Relaxed structures: Fm-3m Ar(100) on Fd-3m Si(100)

9 cells of Ar(100) on 8 of Si(100), with [01-1] along [001]; the film is strained by −1.1% and −1.1% in the plane and +2.0% along its normal. The learned potential PET-MAD placed the film on the substrate, for up to three pairs of terminations. DFT then relaxed up to 6 Å on each side of the interface, with the rest of the substrate held and the rest of the film rigid, and the same atoms of each slab alone.

The interface (Ar63H16Si136), relaxed in r2SCAN+rVV10:
215
Lattice="7.6806 7.6806 0 -7.6806 7.6806 0 0 0 57.6" pbc="T T F"
H -1.917 5.5 7.257
H 1.923 5.5 7.257
H -5.758 9.34 7.257
H -1.918 9.34 7.257
H 1.923 9.34 7.257
H 5.763 9.34 7.257
H -1.917 13.18 7.257
H 1.923 13.18 7.257
H -1.926 3.691 8.406
H 1.915 3.691 8.406
H -5.766 7.531 8.406
H -1.926 7.531 8.406
H 1.915 7.531 8.406
H 5.755 7.531 8.406
H -1.926 11.371 8.406
H 1.915 11.371 8.406
Si -1.92 2.223 8.63
Si 1.92 2.223 8.63
Si -5.761 6.063 8.63
Si -1.92 6.063 8.63
Si 1.92 6.063 8.63
Si 5.76 6.063 8.63
Si -1.92 9.904 8.63
Si 1.92 9.904 8.63
Si -0.001 1.895 9.921
Si -3.842 5.736 9.921
Si -0.001 5.736 9.921
Si 3.839 5.736 9.921
Si -3.842 9.576 9.921
Si -0.001 9.576 9.921
Si 3.839 9.576 9.921
Si -0.001 13.416 9.921
Si 0 3.818 11.278
Si -3.84 7.658 11.278
Si 0 7.658 11.278
Si 3.84 7.658 11.278
Si -3.84 11.499 11.278
Si 0 11.499 11.278
Si 3.84 11.498 11.278
Si 0 15.339 11.278
Si -1.92 3.842 12.634
Si 1.92 3.842 12.634
Si -5.761 7.683 12.634
Si -1.921 7.683 12.634
Si 1.92 7.683 12.634
Si 5.76 7.683 12.634
Si -1.92 11.523 12.634
Si 1.92 11.523 12.634
Si -1.92 1.92 13.989
Si 1.92 1.92 13.989
Si -5.76 5.76 13.989
Si -1.92 5.76 13.989
Si 1.92 5.76 13.989
Si 5.76 5.76 13.989
Si -1.92 9.601 13.989
Si 1.92 9.601 13.989
Si 0 1.92 15.346
Si -3.84 5.76 15.346
Si 0 5.76 15.346
Si 3.84 5.76 15.346
Si -3.84 9.601 15.346
Si 0 9.601 15.346
Si 3.84 9.601 15.346
Si 0 13.441 15.346
Si 0 0 16.704
Si -3.84 3.84 16.704
Si 0 3.84 16.704
Si 3.84 3.84 16.704
Si -3.84 7.681 16.704
Si 0 7.681 16.704
Si 3.84 7.681 16.704
Si 0 11.521 16.704
Si -1.92 3.84 18.062
Si 1.92 3.84 18.062
Si -5.76 7.681 18.062
Si -1.92 7.681 18.062
Si 1.92 7.681 18.062
Si 5.76 7.681 18.062
Si -1.92 11.521 18.062
Si 1.92 11.521 18.062
Si -1.92 1.92 19.419
Si 1.92 1.92 19.419
Si -5.76 5.76 19.419
Si -1.92 5.76 19.419
Si 1.92 5.76 19.419
Si 5.76 5.76 19.419
Si -1.92 9.601 19.419
Si 1.92 9.601 19.419
Si 0 1.92 20.777
Si -3.84 5.76 20.777
Si 0 5.76 20.777
Si 3.84 5.76 20.777
Si -3.84 9.601 20.777
Si 0 9.601 20.777
Si 3.84 9.601 20.777
Si 0 13.441 20.777
Si 0 0 22.135
Si -3.84 3.84 22.135
Si 0 3.84 22.135
Si 3.84 3.84 22.135
Si -3.84 7.681 22.135
Si 0 7.681 22.135
Si 3.84 7.681 22.135
Si 0 11.521 22.135
Si -1.92 3.84 23.493
Si 1.92 3.84 23.493
Si -5.76 7.681 23.493
Si -1.92 7.681 23.493
Si 1.92 7.681 23.493
Si 5.76 7.681 23.493
Si -1.92 11.521 23.493
Si 1.92 11.521 23.493
Si -1.92 1.92 24.851
Si 1.92 1.92 24.851
Si -5.76 5.76 24.851
Si -1.92 5.76 24.851
Si 1.92 5.76 24.851
Si 5.76 5.76 24.851
Si -1.92 9.601 24.851
Si 1.92 9.601 24.851
Si -0.008 1.916 26.144
Si 0.009 5.758 26.142
Si -0.008 9.599 26.145
Si 0.008 13.44 26.145
Si -3.832 5.759 26.284
Si 3.849 5.76 26.288
Si -3.851 9.603 26.286
Si 3.831 9.597 26.285
Si -0.002 3.836 27.466
Si 0.001 7.678 27.467
Si 7.678 7.678 27.471
Si -0.004 11.519 27.47
Si 3.84 3.84 27.708
Si -3.846 7.681 27.701
Si 3.839 7.68 27.709
Si 3.837 11.518 27.701
Si -1.831 3.735 28.976
Si 1.823 3.943 28.986
Si -5.856 7.578 28.988
Si 1.824 7.575 28.989
Si -1.832 7.785 28.976
Si 5.852 7.787 28.991
Si -1.829 11.418 28.99
Si 1.825 11.619 28.984
Si 0.939 1.92 29.735
Si -0.948 5.761 29.712
Si 0.939 9.598 29.736
Si -0.942 13.442 29.736
Si -1.297 1.929 30.432
Si 1.278 5.758 30.428
Si -1.298 9.595 30.428
Si 1.297 13.436 30.429
Ar 3.887 4.034 32.683
Ar 4.005 7.511 32.662
Ar -4.517 8.314 32.992
Ar -2.101 5.646 33.058
Ar 2.979 10.854 33.111
Ar 7.397 7.472 33.634
Ar 0.571 8.113 33.62
Ar -0.472 11.616 33.645
Ar 0.572 3.285 33.742
Ar -4.377 5.976 36.004
Ar -2.285 2.873 36.087
Ar -2.033 8.906 36.111
Ar 3.111 7.743 36.217
Ar 3.148 3.822 36.339
Ar 0.033 5.777 36.257
Ar 1.152 10.798 36.577
Ar -1.52 13.497 36.597
Ar 0.926 0.964 36.674
Ar 0.865 3.344 39.205
Ar -1.695 5.905 39.205
Ar 3.425 5.904 39.205
Ar -4.255 8.465 39.205
Ar 0.865 8.465 39.205
Ar 5.985 8.465 39.205
Ar -1.695 11.025 39.205
Ar 3.425 11.025 39.205
Ar 0.865 13.585 39.205
Ar -1.695 3.344 41.845
Ar -4.255 5.905 41.845
Ar 0.865 5.904 41.845
Ar -6.815 8.465 41.845
Ar -1.695 8.465 41.845
Ar 3.425 8.465 41.845
Ar -4.255 11.025 41.845
Ar 0.865 11.025 41.845
Ar -1.695 13.585 41.845
Ar 0.865 3.344 44.484
Ar -1.695 5.905 44.484
Ar 3.425 5.904 44.484
Ar -4.255 8.465 44.484
Ar 0.865 8.465 44.484
Ar 5.985 8.465 44.484
Ar -1.695 11.025 44.484
Ar 3.425 11.025 44.484
Ar 0.865 13.585 44.484
Ar -1.701 3.336 47.307
Ar -4.262 5.897 47.307
Ar 0.859 5.897 47.307
Ar -6.822 8.457 47.307
Ar -1.701 8.457 47.307
Ar 3.419 8.457 47.307
Ar -4.262 11.017 47.307
Ar 0.859 11.017 47.307
Ar -1.701 13.577 47.307
Ar 0.847 3.323 50.076
Ar -1.713 5.883 50.076
Ar 3.407 5.883 50.076
Ar -4.274 8.444 50.076
Ar 0.847 8.444 50.076
Ar 5.967 8.444 50.076
Ar -1.713 11.004 50.076
Ar 3.407 11.004 50.076
Ar 0.847 13.564 50.076

The strained slab of Fm-3m Ar(100) alone (Ar63), relaxed in r2SCAN+rVV10:
63
Lattice="7.6806 7.6806 0 -7.6806 7.6806 0 0 0 30.24" pbc="T T F"
Ar 0.889 3.429 6.93
Ar -1.667 5.978 6.93
Ar 3.442 5.991 6.928
Ar -4.26 8.524 6.922
Ar 0.882 8.547 6.917
Ar 6 8.551 6.923
Ar -1.696 11.079 6.919
Ar 3.442 11.106 6.933
Ar 0.861 13.658 6.926
Ar -1.657 3.444 9.69
Ar -4.243 5.979 9.685
Ar 0.906 6.002 9.69
Ar -1.681 8.544 9.695
Ar -6.796 8.551 9.693
Ar 3.461 8.563 9.698
Ar -4.234 11.108 9.691
Ar 0.881 11.116 9.686
Ar -1.681 13.668 9.696
Ar 0.91 3.452 12.452
Ar -1.65 6.012 12.452
Ar 3.47 6.012 12.452
Ar -4.211 8.572 12.452
Ar 0.91 8.572 12.452
Ar 6.03 8.572 12.452
Ar -1.65 11.133 12.452
Ar 3.47 11.133 12.452
Ar 0.91 13.693 12.452
Ar -1.65 3.452 15.092
Ar -4.211 6.012 15.092
Ar 0.91 6.012 15.092
Ar -6.771 8.572 15.092
Ar -1.651 8.572 15.092
Ar 3.47 8.572 15.092
Ar -4.211 11.133 15.092
Ar 0.91 11.133 15.092
Ar -1.651 13.693 15.092
Ar 0.91 3.452 17.731
Ar -1.65 6.012 17.731
Ar 3.47 6.012 17.731
Ar -4.211 8.572 17.731
Ar 0.91 8.572 17.731
Ar 6.03 8.572 17.731
Ar -1.65 11.133 17.731
Ar 3.47 11.133 17.731
Ar 0.91 13.693 17.731
Ar -1.657 3.444 20.554
Ar -4.217 6.004 20.554
Ar 0.903 6.004 20.554
Ar -6.777 8.564 20.554
Ar -1.657 8.564 20.554
Ar 3.464 8.564 20.554
Ar -4.217 11.125 20.554
Ar 0.903 11.125 20.554
Ar -1.657 13.685 20.554
Ar 0.891 3.431 23.323
Ar -1.669 5.991 23.323
Ar 3.452 5.991 23.323
Ar -4.229 8.551 23.323
Ar 0.891 8.551 23.323
Ar 6.012 8.551 23.323
Ar -1.669 11.112 23.323
Ar 3.452 11.112 23.323
Ar 0.891 13.672 23.323
